Relaxed structures from a DFT study of Ru on Ge's site in Ge (Fd-3m)

They can include metastable forms and reference structures, such as a clean host or a free molecule. Learned potentials proposed many of the starting structures, and made any amorphous part.

A periodic cell (Ge215Ru), relaxed in HSE06:
216
Lattice="-16.9712 0.0001 0 -0.0001 16.9732 0 0 0 -16.9735" pbc="T T T"
Ge -16.266 0.706 -16.268
Ge -10.609 0.705 -16.266
Ge -4.949 0.707 -16.267
Ge -13.436 3.537 -16.267
Ge -7.776 3.539 -16.267
Ge -2.12 3.538 -16.268
Ge -16.262 6.366 -16.264
Ge -10.607 6.366 -16.267
Ge -4.943 6.372 -16.265
Ge -13.437 9.192 -16.264
Ge -7.777 9.196 -16.268
Ge -2.073 9.242 -16.314
Ge -16.311 11.976 -16.313
Ge -10.608 12.021 -16.268
Ge -4.949 12.025 -16.264
Ge -13.442 14.845 -16.265
Ge -7.778 14.851 -16.267
Ge -2.123 14.851 -16.264
Ge -12.022 2.122 -14.853
Ge -6.364 2.122 -14.853
Ge -0.707 2.122 -14.853
Ge -14.849 4.95 -14.851
Ge -9.193 4.951 -14.853
Ge -3.534 4.952 -14.854
Ge -12.021 7.779 -14.851
Ge -6.363 7.781 -14.854
Ge -0.704 7.791 -14.863
Ge -14.861 10.604 -14.863
Ge -9.193 10.608 -14.853
Ge -3.524 10.612 -14.864
Ge -12.023 13.435 -14.854
Ge -6.365 13.438 -14.851
Ge -0.711 13.426 -14.863
Ge -14.852 16.265 -14.854
Ge -9.193 16.266 -14.853
Ge -3.536 16.266 -14.851
Ge -13.436 0.706 -13.438
Ge -7.779 0.708 -13.438
Ge -2.121 0.707 -13.438
Ge -16.264 3.536 -13.438
Ge -10.607 3.536 -13.438
Ge -4.949 3.537 -13.438
Ge -13.436 6.365 -13.438
Ge -7.777 6.366 -13.438
Ge -2.122 6.372 -13.444
Ge -16.262 9.192 -13.439
Ge -10.607 9.194 -13.439
Ge -4.943 9.193 -13.444
Ge -13.442 12.024 -13.444
Ge -7.778 12.023 -13.438
Ge -2.124 12.025 -13.439
Ge -16.263 14.845 -13.444
Ge -10.608 14.851 -13.438
Ge -4.95 14.852 -13.438
Ge -14.851 2.122 -12.023
Ge -9.193 2.122 -12.023
Ge -3.535 2.122 -12.023
Ge -12.021 4.951 -12.023
Ge -6.364 4.951 -12.023
Ge -0.705 4.955 -12.028
Ge -14.849 7.779 -12.023
Ge -9.193 7.78 -12.024
Ge -3.534 7.781 -12.024
Ge -12.025 10.607 -12.027
Ge -6.36 10.61 -12.028
Ge -0.707 10.608 -12.027
Ge -14.852 13.435 -12.024
Ge -9.193 13.437 -12.023
Ge -3.536 13.438 -12.023
Ge -12.022 16.266 -12.023
Ge -6.364 16.266 -12.023
Ge -0.709 16.262 -12.027
Ge -16.264 0.705 -10.611
Ge -10.607 0.707 -10.609
Ge -4.949 0.708 -10.608
Ge -13.436 3.536 -10.608
Ge -7.778 3.536 -10.609
Ge -2.121 3.539 -10.611
Ge -16.264 6.366 -10.609
Ge -10.607 6.366 -10.608
Ge -4.949 6.366 -10.61
Ge -13.436 9.195 -10.609
Ge -7.776 9.194 -10.611
Ge -2.12 9.196 -10.61
Ge -16.266 12.021 -10.609
Ge -10.609 12.023 -10.611
Ge -4.949 12.023 -10.609
Ge -13.436 14.851 -10.61
Ge -7.779 14.851 -10.608
Ge -2.121 14.851 -10.609
Ge -12.021 2.122 -9.194
Ge -6.364 2.122 -9.194
Ge -0.707 2.122 -9.194
Ge -14.851 4.951 -9.194
Ge -9.193 4.951 -9.194
Ge -3.535 4.951 -9.194
Ge -12.022 7.78 -9.194
Ge -6.364 7.78 -9.194
Ge -0.707 7.781 -9.194
Ge -14.851 10.608 -9.194
Ge -9.193 10.609 -9.194
Ge -3.535 10.608 -9.194
Ge -12.022 13.437 -9.194
Ge -6.364 13.437 -9.194
Ge -0.707 13.436 -9.194
Ge -14.851 16.266 -9.194
Ge -9.193 16.266 -9.194
Ge -3.535 16.266 -9.194
Ge -13.436 0.708 -7.78
Ge -7.778 0.707 -7.779
Ge -2.121 0.705 -7.777
Ge -16.264 3.538 -7.777
Ge -10.607 3.536 -7.779
Ge -4.949 3.536 -7.78
Ge -13.436 6.366 -7.778
Ge -7.779 6.366 -7.78
Ge -2.121 6.366 -7.78
Ge -16.266 9.196 -7.779
Ge -10.609 9.194 -7.778
Ge -4.949 9.194 -7.78
Ge -13.437 12.023 -7.779
Ge -7.776 12.023 -7.777
Ge -2.12 12.021 -7.778
Ge -16.265 14.851 -7.779
Ge -10.607 14.851 -7.78
Ge -4.949 14.851 -7.778
Ge -14.851 2.122 -6.364
Ge -9.193 2.122 -6.365
Ge -3.535 2.122 -6.365
Ge -12.022 4.951 -6.365
Ge -6.364 4.951 -6.365
Ge -0.709 4.955 -6.361
Ge -14.852 7.782 -6.364
Ge -9.193 7.78 -6.365
Ge -3.536 7.779 -6.365
Ge -12.026 10.61 -6.361
Ge -6.36 10.607 -6.361
Ge -0.707 10.608 -6.361
Ge -14.849 13.438 -6.365
Ge -9.193 13.437 -6.365
Ge -3.534 13.435 -6.364
Ge -12.021 16.266 -6.365
Ge -6.364 16.266 -6.365
Ge -0.705 16.262 -6.361
Ge -10.607 0.708 -4.95
Ge -7.779 3.536 -4.95
Ge -4.95 6.365 -4.951
Ge -13.436 14.852 -4.951
Ge -16.264 0.707 -4.95
Ge -4.949 0.706 -4.95
Ge -13.436 3.537 -4.95
Ge -2.121 3.536 -4.95
Ge -16.263 6.372 -4.944
Ge -10.608 6.366 -4.95
Ge -13.442 9.193 -4.944
Ge -7.778 9.195 -4.95
Ge -2.123 9.192 -4.95
Ge -16.262 12.025 -4.949
Ge -10.607 12.022 -4.95
Ge -4.944 12.024 -4.944
Ge -2.122 14.845 -4.944
Ge -7.777 14.851 -4.95
Ge -12.022 2.122 -3.535
Ge -6.364 2.122 -3.535
Ge -0.707 2.122 -3.535
Ge -14.852 4.952 -3.534
Ge -9.193 4.951 -3.535
Ge -3.536 4.95 -3.537
Ge -12.023 7.781 -3.534
Ge -6.365 7.779 -3.537
Ge -0.711 7.791 -3.525
Ge -14.861 10.612 -3.525
Ge -9.193 10.608 -3.535
Ge -3.525 10.604 -3.525
Ge -12.021 13.438 -3.537
Ge -6.363 13.435 -3.534
Ge -0.704 13.426 -3.525
Ge -14.849 16.266 -3.537
Ge -9.193 16.265 -3.535
Ge -3.534 16.265 -3.534
Ge -13.437 0.707 -2.121
Ge -7.776 0.705 -2.122
Ge -2.12 0.706 -2.12
Ge -16.266 3.537 -2.12
Ge -10.609 3.538 -2.122
Ge -4.949 3.536 -2.121
Ge -13.442 6.372 -2.123
Ge -7.778 6.366 -2.121
Ge -2.124 6.366 -2.124
Ge -16.311 9.241 -2.075
Ge -10.608 9.196 -2.12
Ge -4.949 9.192 -2.124
Ge -13.437 12.025 -2.124
Ge -7.778 12.021 -2.12
Ge -2.075 11.976 -2.075
Ge -4.944 14.845 -2.123
Ge -16.262 14.851 -2.124
Ge -10.607 14.851 -2.121
Ge -14.851 2.122 -0.707
Ge -9.193 2.122 -0.707
Ge -3.535 2.122 -0.707
Ge -12.025 4.955 -0.706
Ge -6.36 4.955 -0.709
Ge -0.707 4.955 -0.707
Ge -14.861 7.791 -0.703
Ge -9.193 7.781 -0.707
Ge -3.524 7.791 -0.711
Ge -12.025 10.609 -0.707
Ge -6.36 10.608 -0.707
Ru -0.707 10.609 -0.708
Ge -14.861 13.426 -0.711
Ge -9.193 13.436 -0.707
Ge -3.525 13.426 -0.703
Ge -12.026 16.262 -0.709
Ge -6.36 16.262 -0.706
Ge -0.707 16.262 -0.707

A periodic cell (Ge215Ru, charge -1, net moment 1 μB), relaxed in HSE06:
216
Lattice="-16.9712 0.0001 0 -0.0001 16.9732 0 0 0 -16.9735" pbc="T T T"
Ge -16.321 11.966 -16.406
Ge -16.266 0.704 -16.271
Ge -10.607 0.707 -16.268
Ge -4.947 0.704 -16.267
Ge -13.44 3.541 -16.267
Ge -7.788 3.527 -16.264
Ge -2.121 3.54 -16.267
Ge -4.971 6.344 -16.261
Ge -16.271 6.385 -16.266
Ge -10.61 6.368 -16.267
Ge -13.445 9.194 -16.266
Ge -7.775 9.194 -16.267
Ge -10.61 12.021 -16.271
Ge -4.931 12.016 -16.266
Ge -7.773 14.847 -16.267
Ge -2.122 14.842 -16.266
Ge -13.43 14.858 -16.274
Ge -2.145 9.171 -16.241
Ge -12.025 2.122 -14.855
Ge -6.367 2.116 -14.852
Ge -0.707 2.121 -14.854
Ge -9.199 4.948 -14.852
Ge -14.857 4.96 -14.858
Ge -12.026 7.783 -14.855
Ge -14.888 10.621 -14.897
Ge -9.193 10.608 -14.854
Ge -12.026 13.436 -14.857
Ge -6.355 13.43 -14.858
Ge -0.695 13.399 -14.897
Ge -14.851 16.261 -14.857
Ge -9.193 16.262 -14.855
Ge -3.532 16.261 -14.855
Ge -3.541 4.945 -14.846
Ge -6.37 7.774 -14.846
Ge -0.733 7.761 -14.833
Ge -3.555 10.583 -14.833
Ge -16.271 9.194 -13.456
Ge -13.456 12.016 -13.46
Ge -2.122 12.016 -13.456
Ge -16.271 14.831 -13.46
Ge -13.44 0.705 -13.441
Ge -7.78 0.702 -13.437
Ge -2.121 0.704 -13.44
Ge -16.266 3.539 -13.44
Ge -10.612 3.534 -13.437
Ge -4.953 3.529 -13.435
Ge -2.127 6.344 -13.416
Ge -13.439 6.368 -13.44
Ge -7.786 6.362 -13.435
Ge -10.61 9.194 -13.44
Ge -4.972 9.188 -13.416
Ge -7.776 12.021 -13.44
Ge -10.61 14.848 -13.441
Ge -4.947 14.848 -13.44
Ge -14.852 2.123 -12.027
Ge -9.194 2.121 -12.024
Ge -3.536 2.116 -12.021
Ge -6.366 4.949 -12.021
Ge -0.71 4.937 -12.009
Ge -12.027 4.952 -12.024
Ge -14.857 7.786 -12.032
Ge -9.199 7.78 -12.021
Ge -3.541 7.774 -12.017
Ge -12.033 10.61 -12.035
Ge -6.378 10.605 -12.009
Ge -0.709 10.606 -12.034
Ge -14.853 13.434 -12.033
Ge -9.192 13.435 -12.027
Ge -3.529 13.43 -12.032
Ge -12.022 16.266 -12.028
Ge -6.363 16.261 -12.024
Ge -0.706 16.255 -12.035
Ge -16.266 0.704 -10.616
Ge -10.608 0.706 -10.61
Ge -4.95 0.702 -10.607
Ge -13.439 3.536 -10.609
Ge -7.78 3.535 -10.607
Ge -2.124 3.526 -10.599
Ge -16.266 6.368 -10.611
Ge -10.612 6.365 -10.607
Ge -4.953 6.362 -10.601
Ge -13.44 9.195 -10.614
Ge -7.788 9.191 -10.599
Ge -2.121 9.194 -10.612
Ge -16.267 12.02 -10.615
Ge -10.61 12.021 -10.616
Ge -4.948 12.021 -10.611
Ge -13.437 14.85 -10.616
Ge -7.778 14.848 -10.609
Ge -2.121 14.847 -10.614
Ge -12.022 2.123 -9.195
Ge -6.363 2.121 -9.193
Ge -0.706 2.118 -9.191
Ge -3.536 4.948 -9.188
Ge -14.852 4.955 -9.195
Ge -9.194 4.952 -9.193
Ge -12.025 7.783 -9.194
Ge -6.367 7.78 -9.188
Ge -0.707 7.782 -9.194
Ge -14.852 10.609 -9.196
Ge -9.196 10.61 -9.191
Ge -3.533 10.608 -9.194
Ge -12.02 13.438 -9.2
Ge -6.36 13.435 -9.195
Ge -0.706 13.435 -9.196
Ge -14.849 16.267 -9.2
Ge -9.192 16.265 -9.195
Ge -3.533 16.262 -9.194
Ge -13.436 0.709 -7.781
Ge -7.777 0.706 -7.778
Ge -2.12 0.708 -7.78
Ge -16.266 3.544 -7.776
Ge -10.608 3.537 -7.778
Ge -4.95 3.534 -7.774
Ge -13.44 6.369 -7.777
Ge -7.78 6.365 -7.774
Ge -2.121 6.367 -7.777
Ge -16.266 9.198 -7.777
Ge -10.607 9.195 -7.78
Ge -4.948 9.194 -7.777
Ge -13.433 12.025 -7.785
Ge -7.771 12.021 -7.776
Ge -2.117 12.021 -7.777
Ge -4.947 14.848 -7.777
Ge -16.262 14.854 -7.785
Ge -10.605 14.851 -7.781
Ge -14.849 2.128 -6.366
Ge -9.191 2.123 -6.364
Ge -3.532 2.122 -6.361
Ge -12.022 4.955 -6.365
Ge -6.363 4.952 -6.36
Ge -0.705 4.963 -6.354
Ge -14.851 7.784 -6.36
Ge -9.193 7.783 -6.361
Ge -3.532 7.783 -6.361
Ge -12.016 10.612 -6.37
Ge -6.352 10.61 -6.354
Ge -0.704 10.611 -6.355
Ge -14.846 13.441 -6.373
Ge -9.186 13.438 -6.366
Ge -3.531 13.436 -6.36
Ge -12.02 16.268 -6.367
Ge -6.36 16.266 -6.365
Ge -0.703 16.271 -6.37
Ge -16.262 0.713 -4.953
Ge -13.429 9.201 -4.958
Ge -16.253 12.034 -4.951
Ge -10.602 12.025 -4.953
Ge -13.433 14.854 -4.953
Ge -2.114 14.858 -4.957
Ge -10.605 0.709 -4.95
Ge -4.946 0.705 -4.946
Ge -13.437 3.544 -4.949
Ge -7.778 3.536 -4.947
Ge -2.121 3.541 -4.946
Ge -16.271 6.388 -4.93
Ge -10.609 6.369 -4.946
Ge -4.947 6.368 -4.947
Ge -7.773 9.194 -4.946
Ge -2.122 9.194 -4.941
Ge -4.927 12.016 -4.93
Ge -7.771 14.85 -4.949
Ge -12.02 2.128 -3.537
Ge -6.36 2.123 -3.534
Ge -0.706 2.124 -3.534
Ge -14.853 4.96 -3.533
Ge -9.192 4.955 -3.534
Ge -3.529 4.96 -3.528
Ge -12.026 7.784 -3.535
Ge -6.355 7.786 -3.529
Ge -0.694 7.824 -3.498
Ge -14.842 10.612 -3.544
Ge -9.19 10.609 -3.534
Ge -3.491 10.621 -3.498
Ge -12.014 13.441 -3.54
Ge -6.355 13.434 -3.533
Ge -0.704 13.444 -3.543
Ge -14.846 16.273 -3.54
Ge -9.186 16.267 -3.537
Ge -3.531 16.261 -3.535
Ge -13.433 0.713 -2.124
Ge -7.771 0.704 -2.12
Ge -2.117 0.704 -2.12
Ge -16.267 3.543 -2.119
Ge -10.61 3.544 -2.12
Ge -4.947 3.539 -2.12
Ge -13.456 6.388 -2.115
Ge -7.775 6.368 -2.12
Ge -2.121 6.385 -2.115
Ge -10.61 9.198 -2.12
Ge -4.931 9.194 -2.115
Ge -16.318 9.334 -2.068
Ge -13.435 12.034 -2.133
Ge -7.772 12.02 -2.119
Ge -1.982 11.967 -2.067
Ge -4.927 14.831 -2.115
Ge -16.253 14.852 -2.133
Ge -10.602 14.854 -2.124
Ge -14.852 2.124 -0.708
Ge -9.196 2.118 -0.709
Ge -3.533 2.121 -0.707
Ge -6.378 4.937 -0.704
Ge -12.032 4.963 -0.709
Ge -0.709 4.962 -0.705
Ge -14.888 7.825 -0.72
Ge -9.193 7.782 -0.707
Ge -3.553 7.762 -0.681
Ge -12.032 10.611 -0.71
Ge -6.353 10.606 -0.705
Ge -14.844 13.443 -0.71
Ge -9.19 13.435 -0.708
Ge -3.491 13.399 -0.72
Ge -12.017 16.271 -0.711
Ge -6.352 16.255 -0.709
Ge -0.704 16.256 -0.71
Ru -0.773 10.542 -0.643

A periodic cell (Ge215Ru), relaxed in HSE06:
216
Lattice="-16.9712 0.0001 0 -0.0001 16.9732 0 0 0 -16.9735" pbc="T T T"
Ge -16.266 0.706 -16.268
Ge -10.61 0.705 -16.266
Ge -4.949 0.707 -16.266
Ge -13.437 3.536 -16.266
Ge -7.777 3.538 -16.266
Ge -2.12 3.537 -16.267
Ge -16.262 6.366 -16.264
Ge -10.608 6.366 -16.266
Ge -4.944 6.371 -16.265
Ge -13.437 9.192 -16.264
Ge -7.778 9.195 -16.267
Ge -2.075 9.241 -16.313
Ge -16.311 11.976 -16.313
Ge -10.608 12.021 -16.268
Ge -4.949 12.025 -16.264
Ge -13.442 14.845 -16.265
Ge -7.779 14.85 -16.266
Ge -2.124 14.85 -16.264
Ge -12.022 2.121 -14.852
Ge -6.364 2.122 -14.852
Ge -0.707 2.121 -14.852
Ge -14.849 4.95 -14.851
Ge -9.193 4.951 -14.852
Ge -3.534 4.952 -14.853
Ge -12.021 7.779 -14.851
Ge -6.363 7.781 -14.853
Ge -0.704 7.79 -14.862
Ge -14.861 10.605 -14.863
Ge -9.193 10.608 -14.852
Ge -3.525 10.612 -14.862
Ge -12.023 13.435 -14.853
Ge -6.365 13.438 -14.851
Ge -0.711 13.426 -14.863
Ge -14.852 16.265 -14.853
Ge -9.193 16.265 -14.852
Ge -3.537 16.266 -14.851
Ge -13.437 0.706 -13.438
Ge -7.779 0.707 -13.437
Ge -2.121 0.707 -13.438
Ge -16.265 3.536 -13.438
Ge -10.607 3.536 -13.437
Ge -4.949 3.537 -13.438
Ge -13.436 6.365 -13.437
Ge -7.778 6.366 -13.438
Ge -2.123 6.371 -13.443
Ge -16.262 9.192 -13.438
Ge -10.608 9.194 -13.438
Ge -4.944 9.193 -13.443
Ge -13.442 12.024 -13.443
Ge -7.779 12.022 -13.438
Ge -2.124 12.025 -13.438
Ge -16.264 14.845 -13.443
Ge -10.609 14.851 -13.438
Ge -4.95 14.851 -13.437
Ge -14.851 2.122 -12.023
Ge -9.193 2.122 -12.023
Ge -3.535 2.122 -12.023
Ge -12.022 4.951 -12.023
Ge -6.364 4.951 -12.023
Ge -0.706 4.955 -12.027
Ge -14.849 7.779 -12.022
Ge -9.193 7.78 -12.023
Ge -3.534 7.781 -12.024
Ge -12.026 10.606 -12.027
Ge -6.36 10.61 -12.027
Ge -0.708 10.608 -12.027
Ge -14.852 13.435 -12.024
Ge -9.193 13.436 -12.023
Ge -3.537 13.438 -12.022
Ge -12.022 16.265 -12.023
Ge -6.364 16.266 -12.023
Ge -0.709 16.261 -12.027
Ge -16.264 0.705 -10.61
Ge -10.607 0.707 -10.608
Ge -4.95 0.707 -10.608
Ge -13.436 3.536 -10.608
Ge -7.779 3.536 -10.608
Ge -2.122 3.538 -10.61
Ge -16.265 6.366 -10.608
Ge -10.607 6.365 -10.608
Ge -4.95 6.366 -10.609
Ge -13.437 9.194 -10.608
Ge -7.777 9.194 -10.61
Ge -2.12 9.195 -10.609
Ge -16.266 12.021 -10.609
Ge -10.61 12.023 -10.61
Ge -4.949 12.022 -10.608
Ge -13.437 14.851 -10.609
Ge -7.779 14.851 -10.608
Ge -2.121 14.85 -10.608
Ge -12.022 2.122 -9.194
Ge -6.364 2.122 -9.194
Ge -0.707 2.122 -9.194
Ge -14.851 4.951 -9.193
Ge -9.193 4.951 -9.194
Ge -3.535 4.951 -9.194
Ge -12.022 7.78 -9.193
Ge -6.364 7.78 -9.194
Ge -0.707 7.78 -9.193
Ge -14.851 10.608 -9.194
Ge -9.193 10.608 -9.194
Ge -3.535 10.608 -9.193
Ge -12.022 13.436 -9.194
Ge -6.364 13.436 -9.193
Ge -0.707 13.436 -9.194
Ge -14.851 16.266 -9.194
Ge -9.193 16.266 -9.194
Ge -3.535 16.265 -9.193
Ge -13.436 0.707 -7.779
Ge -7.779 0.707 -7.779
Ge -2.122 0.705 -7.777
Ge -16.264 3.538 -7.777
Ge -10.607 3.536 -7.779
Ge -4.95 3.536 -7.779
Ge -13.437 6.366 -7.778
Ge -7.779 6.365 -7.779
Ge -2.121 6.366 -7.779
Ge -16.266 9.196 -7.778
Ge -10.61 9.194 -7.777
Ge -4.949 9.194 -7.779
Ge -13.437 12.022 -7.779
Ge -7.777 12.023 -7.777
Ge -2.12 12.021 -7.778
Ge -16.265 14.851 -7.779
Ge -10.607 14.851 -7.779
Ge -4.95 14.851 -7.778
Ge -14.851 2.122 -6.364
Ge -9.193 2.122 -6.364
Ge -3.535 2.121 -6.364
Ge -12.022 4.951 -6.364
Ge -6.364 4.951 -6.364
Ge -0.709 4.955 -6.36
Ge -14.852 7.781 -6.363
Ge -9.193 7.78 -6.364
Ge -3.537 7.779 -6.365
Ge -12.026 10.61 -6.36
Ge -6.36 10.606 -6.36
Ge -0.708 10.608 -6.36
Ge -14.849 13.438 -6.365
Ge -9.193 13.436 -6.364
Ge -3.534 13.435 -6.363
Ge -12.022 16.266 -6.364
Ge -6.364 16.265 -6.364
Ge -0.706 16.261 -6.36
Ge -4.95 6.365 -4.95
Ge -16.265 0.707 -4.949
Ge -10.607 0.707 -4.95
Ge -4.949 0.706 -4.949
Ge -13.437 3.537 -4.949
Ge -7.779 3.536 -4.95
Ge -2.121 3.536 -4.949
Ge -16.263 6.371 -4.944
Ge -10.609 6.366 -4.949
Ge -13.442 9.193 -4.944
Ge -7.779 9.194 -4.949
Ge -2.124 9.192 -4.949
Ge -16.262 12.025 -4.949
Ge -10.607 12.022 -4.949
Ge -4.944 12.024 -4.944
Ge -2.123 14.845 -4.944
Ge -13.436 14.851 -4.95
Ge -7.778 14.851 -4.949
Ge -12.022 2.122 -3.535
Ge -6.364 2.122 -3.535
Ge -0.707 2.122 -3.535
Ge -14.852 4.952 -3.534
Ge -9.193 4.951 -3.535
Ge -3.537 4.95 -3.536
Ge -12.023 7.781 -3.534
Ge -6.365 7.779 -3.536
Ge -0.711 7.791 -3.524
Ge -14.861 10.612 -3.524
Ge -9.193 10.608 -3.535
Ge -3.525 10.604 -3.524
Ge -12.021 13.438 -3.536
Ge -6.363 13.435 -3.534
Ge -0.703 13.426 -3.524
Ge -14.849 16.266 -3.536
Ge -9.193 16.265 -3.535
Ge -3.534 16.265 -3.534
Ge -13.437 0.707 -2.121
Ge -7.776 0.705 -2.121
Ge -2.12 0.706 -2.119
Ge -16.266 3.537 -2.12
Ge -10.609 3.538 -2.121
Ge -4.949 3.536 -2.121
Ge -13.442 6.371 -2.122
Ge -7.779 6.366 -2.121
Ge -2.124 6.366 -2.123
Ge -16.311 9.241 -2.074
Ge -10.608 9.196 -2.12
Ge -4.949 9.192 -2.123
Ge -13.437 12.025 -2.123
Ge -7.778 12.021 -2.12
Ge -2.075 11.976 -2.074
Ge -4.944 14.845 -2.122
Ge -16.262 14.851 -2.123
Ge -10.607 14.851 -2.121
Ge -14.851 2.122 -0.707
Ge -9.193 2.122 -0.707
Ge -3.535 2.121 -0.707
Ge -12.026 4.955 -0.705
Ge -6.36 4.955 -0.709
Ge -0.708 4.955 -0.707
Ge -14.861 7.791 -0.703
Ge -9.193 7.78 -0.707
Ge -3.525 7.79 -0.711
Ge -12.026 10.608 -0.707
Ge -6.36 10.608 -0.707
Ru -0.708 10.608 -0.707
Ge -14.861 13.426 -0.711
Ge -9.193 13.436 -0.707
Ge -3.525 13.426 -0.703
Ge -12.026 16.262 -0.708
Ge -6.36 16.261 -0.705
Ge -0.708 16.261 -0.707
